Relaxed structures: I4/mmm Y2BiO2(103) on Fm-3m Au(111)

2 cells of Y2BiO2(103) on 9 of Au(111), with [010] along [2-31]; the film is strained by +0.4% and −3.9% in the plane and +2.2% along its normal. The learned potential PET-MAD placed the film on the substrate, for up to three pairs of terminations. DFT then relaxed up to 6 Å on each side of the interface, with the rest of the substrate held and the rest of the film rigid, and the same atoms of each slab alone.

The strained slab of I4/mmm Y2BiO2(103) alone (8 Bi, 16 O and 16 Y atoms), relaxed in r2SCAN+rVV10:
40
Lattice="-1.4537 7.5535 0 -8.722 0 0 0 0 24" pbc="T T F"
O -6.556 2.448 6.686
O -7.283 6.225 6.686
Y -5.383 0.716 7.358
Y -6.11 4.492 7.358
Y -8.538 2.059 7.628
Y -9.265 5.836 7.628
Bi -3.025 3.289 7.668
Bi -3.751 7.066 7.668
O -7.324 0.335 8.245
O -8.051 4.111 8.245
O -8.839 1.988 9.766
O -9.566 5.765 9.766
Y -7.644 0.267 10.485
Y -8.371 4.044 10.485
Y -2.149 1.571 10.577
Y -2.876 5.348 10.577
Bi -5.356 2.789 10.662
Bi -6.082 6.566 10.662
O -1.645 3.629 11.276
O -2.372 7.406 11.276
O -2.433 1.493 12.768
O -3.16 5.27 12.768
Bi -7.496 2.336 13.417
Bi -8.223 6.113 13.417
Y -4.451 1.075 13.52
Y -1.944 3.549 13.462
Y -5.178 4.852 13.52
Y -2.671 7.326 13.462
O -3.989 3.128 14.233
O -4.716 6.905 14.233
O -4.755 1.012 15.763
O -5.482 4.788 15.763
Bi -1.055 1.819 16.396
Y -4.263 3.063 16.38
Bi -1.781 5.596 16.396
Y -4.99 6.84 16.38
Y -6.686 0.632 16.685
Y -7.413 4.409 16.685
O -6.225 2.68 17.349
O -6.952 6.457 17.349
